Relaxed surfaces of IrRh5Se8 (P2/m)

Miller indices refer to the conventional cell with roughly a = 10.9 Å, b = 11.3 Å, c = 6.5 Å, beta = 109.0°. A slab's termination, or an adsorbate's site, needn't be the most stable one. Unless it was free, the lattice is the bulk crystal's, which may come from another functional.

A (100) slab (3 Ir, 15 Rh and 24 Se atoms), relaxed in RPBE with the first 18 atoms held:
42
Lattice="6.6545 0 0 0 11.6271 0 0 0 22.7161" pbc="T T F"
Se 1.467 5.814 9.614
Se 5.476 0 9.953
Se 2.093 1.83 10.067
Rh 3.133 4.114 10.13
Rh 3.133 7.513 10.13
Se 2.093 9.797 10.067
Se 5.42 3.412 10.237
Se 5.42 8.216 10.237
Rh 5.703 5.814 10.282
Rh 5.812 0 12.454
Se 6.101 2.403 12.502
Se 6.101 9.224 12.502
Rh 1.726 1.705 12.602
Se 2.759 3.975 12.647
Se 2.759 7.652 12.647
Rh 1.726 9.922 12.602
Se 6.033 5.814 12.772
Se 3.391 0 13.112
Se 1.043 3.38 6.999
Se 1.043 8.247 6.999
Rh 1.061 5.814 7.302
Se 1.078 0 7.449
Se 4.361 1.925 7.4
Se 4.361 9.702 7.4
Rh 3.242 4.357 7.494
Rh 3.242 7.27 7.494
Se 5.195 5.814 7.793
Ir 6.585 1.918 8.691
Ir 6.585 9.709 8.691
Ir 3.246 0 8.771
Rh 1.622 5.814 13.948
Rh 4.924 3.899 14.037
Rh 4.924 7.728 14.037
Se 6.315 0 14.935
Rh 1.617 1.457 15.233
Rh 1.617 10.17 15.233
Se 0.509 3.84 15.331
Se 3.78 5.814 15.275
Se 0.509 7.787 15.331
Rh 3.793 0 15.431
Se 3.803 2.431 15.745
Se 3.803 9.196 15.745

A (100) slab (3 Ir, 15 Rh and 24 Se atoms), relaxed in RPBE with the first 21 atoms held:
42
Lattice="6.6545 0 0 0 11.6271 0 0 0 22.7161" pbc="T T F"
Se 1.043 3.38 5.749
Se 1.043 8.247 5.749
Se 4.361 1.925 6.15
Rh 1.061 5.814 6.052
Se 4.361 9.702 6.15
Se 1.078 0 6.199
Rh 3.242 4.357 6.244
Rh 3.242 7.27 6.244
Se 5.195 5.814 6.543
Ir 6.585 1.918 7.441
Ir 6.585 9.709 7.441
Ir 3.246 0 7.521
Se 1.467 5.814 8.364
Se 5.476 0 8.703
Se 2.093 1.83 8.817
Se 2.093 9.797 8.817
Rh 3.133 4.114 8.88
Rh 3.133 7.513 8.88
Se 5.42 3.412 8.987
Rh 5.703 5.814 9.032
Se 5.42 8.216 8.987
Rh 5.784 0 11.184
Rh 1.729 1.684 11.247
Se 6.09 2.405 11.247
Se 6.09 9.222 11.247
Rh 1.729 9.943 11.247
Se 2.799 3.959 11.384
Se 2.799 7.668 11.384
Se 6.013 5.814 11.552
Se 3.387 0 11.689
Rh 1.633 5.814 12.684
Rh 4.928 3.897 12.787
Rh 4.928 7.73 12.787
Se 6.303 0 13.652
Rh 1.607 1.452 13.901
Rh 1.607 10.175 13.901
Rh 3.778 0 14.04
Se 3.782 5.814 14.024
Se 0.526 3.836 14.053
Se 0.526 7.791 14.053
Se 3.79 2.405 14.442
Se 3.79 9.222 14.442

A (100) slab with H added as an adsorbate (1 H, 3 Ir, 15 Rh and 24 Se atoms), relaxed in RPBE with the first 21 atoms held:
43
Lattice="6.6545 0 0 0 11.6271 0 0 0 22.7161" pbc="T T F"
Se 1.043 3.38 5.749
Se 1.043 8.247 5.749
Se 4.361 1.925 6.15
Rh 1.061 5.814 6.052
Se 4.361 9.702 6.15
Se 1.078 0 6.199
Rh 3.242 4.357 6.244
Rh 3.242 7.27 6.244
Se 5.195 5.814 6.543
Ir 6.585 1.918 7.441
Ir 6.585 9.709 7.441
Ir 3.246 0 7.521
Se 1.467 5.814 8.364
Se 5.476 0 8.703
Se 2.093 1.83 8.817
Se 2.093 9.797 8.817
Rh 3.133 4.114 8.88
Rh 3.133 7.513 8.88
Se 5.42 3.412 8.987
Rh 5.703 5.814 9.032
Se 5.42 8.216 8.987
Rh 5.781 0 11.172
Se 6.086 2.406 11.249
Se 6.086 9.221 11.249
Rh 1.726 1.697 11.273
Rh 1.726 9.93 11.273
Se 2.795 3.96 11.373
Se 2.795 7.667 11.373
Se 6.009 5.814 11.527
Se 3.387 0 11.696
Rh 1.621 5.814 12.666
Rh 4.924 3.91 12.771
Rh 4.924 7.717 12.771
Se 6.339 0 13.642
Rh 3.833 0 14.028
Rh 1.545 1.698 13.964
Se 3.769 5.814 14.018
Rh 1.545 9.929 13.964
Se 0.495 3.905 14.058
Se 0.495 7.722 14.058
H 2.14 0 14.54
Se 3.798 2.439 14.455
Se 3.798 9.188 14.455

A (100) slab with H added as an adsorbate (1 H, 3 Ir, 15 Rh and 24 Se atoms), relaxed in RPBE with the first 21 atoms held:
43
Lattice="6.6545 0 0 0 11.6271 0 0 0 22.7161" pbc="T T F"
Se 3.803 2.431 5.721
Se 3.803 9.196 5.721
Rh 3.793 0 6.035
Se 0.509 3.84 6.135
Se 0.509 7.787 6.135
Rh 1.617 1.457 6.233
Se 3.78 5.814 6.192
Rh 1.617 10.17 6.233
Se 6.315 0 6.532
Rh 4.924 3.899 7.429
Rh 4.924 7.728 7.429
Rh 1.622 5.814 7.518
Se 3.391 0 8.354
Se 6.033 5.814 8.694
Se 2.759 3.975 8.819
Se 2.759 7.652 8.819
Rh 1.726 1.705 8.864
Rh 1.726 9.922 8.864
Rh 5.812 0 9.012
Se 6.101 2.403 8.964
Se 6.101 9.224 8.964
Se 5.433 3.408 11.228
Rh 5.738 5.813 11.155
Se 5.433 8.219 11.228
Rh 3.136 4.12 11.258
Rh 3.136 7.506 11.258
Se 2.055 1.839 11.38
Se 2.055 9.787 11.38
Se 5.497 0 11.526
Se 1.477 5.813 11.662
Ir 3.233 0 12.663
Ir 6.583 1.917 12.767
Ir 6.582 9.709 12.767
Se 5.193 5.814 13.626
Se 1.083 0 14.012
Se 4.355 1.896 14.049
Rh 3.3 4.175 13.951
Rh 1.034 5.813 14.001
Rh 3.3 7.451 13.951
Se 4.355 9.73 14.049
Se 1.04 3.376 14.434
Se 1.04 8.25 14.434
H 2.726 5.811 14.595

A (100) slab with H added as an adsorbate (1 H, 3 Ir, 15 Rh and 24 Se atoms), relaxed in RPBE with the first 21 atoms held:
43
Lattice="6.6545 0 0 0 11.6271 0 0 0 22.7161" pbc="T T F"
Se 1.043 3.38 5.749
Se 1.043 8.247 5.749
Se 4.361 1.925 6.15
Rh 1.061 5.814 6.052
Se 4.361 9.702 6.15
Se 1.078 0 6.199
Rh 3.242 4.357 6.244
Rh 3.242 7.27 6.244
Se 5.195 5.814 6.543
Ir 6.585 1.918 7.441
Ir 6.585 9.709 7.441
Ir 3.246 0 7.521
Se 1.467 5.814 8.364
Se 5.476 0 8.703
Se 2.093 1.83 8.817
Se 2.093 9.797 8.817
Rh 3.133 4.114 8.88
Rh 3.133 7.513 8.88
Se 5.42 3.412 8.987
Rh 5.703 5.814 9.032
Se 5.42 8.216 8.987
Rh 5.782 0.003 11.19
Se 6.092 2.404 11.24
Se 6.064 9.229 11.237
Rh 1.722 1.676 11.253
Rh 1.715 9.948 11.274
Se 2.803 3.945 11.385
Se 2.793 7.658 11.38
Se 6.007 5.797 11.538
Se 3.386 11.625 11.681
Rh 1.64 5.749 12.674
Rh 4.935 3.886 12.778
Rh 4.881 7.714 12.778
Se 6.305 0.043 13.662
Rh 1.611 1.468 13.908
Rh 3.801 0.017 14.036
Se 3.773 5.789 14.02
Se 0.521 7.791 13.969
Rh 1.628 10.254 13.961
Se 0.531 3.836 14.076
Se 3.799 2.417 14.441
Se 3.791 9.238 14.454
H 0.299 7.376 15.389

A (100) slab with S added as an adsorbate (3 Ir, 15 Rh, 1 S and 24 Se atoms), relaxed in RPBE with the first 21 atoms held:
43
Lattice="6.6545 0 0 0 11.6271 0 0 0 22.7161" pbc="T T F"
Se 1.043 3.38 5.749
Se 1.043 8.247 5.749
Se 4.361 1.925 6.15
Rh 1.061 5.814 6.052
Se 4.361 9.702 6.15
Se 1.078 0 6.199
Rh 3.242 4.357 6.244
Rh 3.242 7.27 6.244
Se 5.195 5.814 6.543
Ir 6.585 1.918 7.441
Ir 6.585 9.709 7.441
Ir 3.246 0 7.521
Se 1.467 5.814 8.364
Se 5.476 0 8.703
Se 2.093 1.83 8.817
Se 2.093 9.797 8.817
Rh 3.133 4.114 8.88
Rh 3.133 7.513 8.88
Se 5.42 3.412 8.987
Rh 5.703 5.814 9.032
Se 5.42 8.216 8.987
Se 6.06 2.41 11.243
Se 6.06 9.217 11.243
Rh 5.695 0 11.268
Rh 1.695 1.71 11.282
Rh 1.695 9.918 11.282
Se 2.817 3.953 11.359
Se 2.817 7.674 11.359
Se 6.065 5.814 11.509
Se 3.307 0 11.632
Rh 4.958 3.934 12.744
Rh 1.684 5.814 12.66
Rh 4.958 7.693 12.744
Se 6.502 0 13.659
Rh 4.008 0 13.918
Rh 1.617 1.766 14.044
Se 0.542 3.934 14.023
Se 3.81 5.814 14.018
Se 0.542 7.693 14.023
Rh 1.617 9.861 14.044
Se 3.925 2.481 14.437
Se 3.925 9.147 14.437
S 2.295 0 15.429

A (100) slab with S added as an adsorbate (3 Ir, 15 Rh, 1 S and 24 Se atoms), relaxed in RPBE with the first 21 atoms held:
43
Lattice="6.6545 0 0 0 11.6271 0 0 0 22.7161" pbc="T T F"
Se 3.803 2.431 5.721
Se 3.803 9.196 5.721
Rh 3.793 0 6.035
Se 0.509 3.84 6.135
Se 0.509 7.787 6.135
Rh 1.617 1.457 6.233
Se 3.78 5.814 6.192
Rh 1.617 10.17 6.233
Se 6.315 0 6.532
Rh 4.924 3.899 7.429
Rh 4.924 7.728 7.429
Rh 1.622 5.814 7.518
Se 3.391 0 8.354
Se 6.033 5.814 8.694
Se 2.759 3.975 8.819
Se 2.759 7.652 8.819
Rh 1.726 1.705 8.864
Rh 1.726 9.922 8.864
Rh 5.812 0 9.012
Se 6.101 2.403 8.964
Se 6.101 9.224 8.964
Se 5.457 3.407 11.222
Rh 5.82 5.814 11.245
Se 5.457 8.221 11.223
Rh 3.163 4.104 11.273
Rh 3.163 7.523 11.273
Se 2.037 1.847 11.363
Se 2.037 9.78 11.363
Se 5.454 0 11.5
Se 1.551 5.814 11.618
Ir 3.183 0 12.649
Ir 6.553 1.889 12.736
Ir 6.553 9.738 12.737
Se 5.023 5.814 13.643
Rh 0.866 5.814 13.914
Se 1.051 0 14.013
Se 4.328 1.856 14.018
Rh 3.245 4.05 14.035
Rh 3.245 7.577 14.035
Se 4.328 9.772 14.018
Se 0.929 3.336 14.431
Se 0.929 8.292 14.431
S 2.584 5.814 15.416
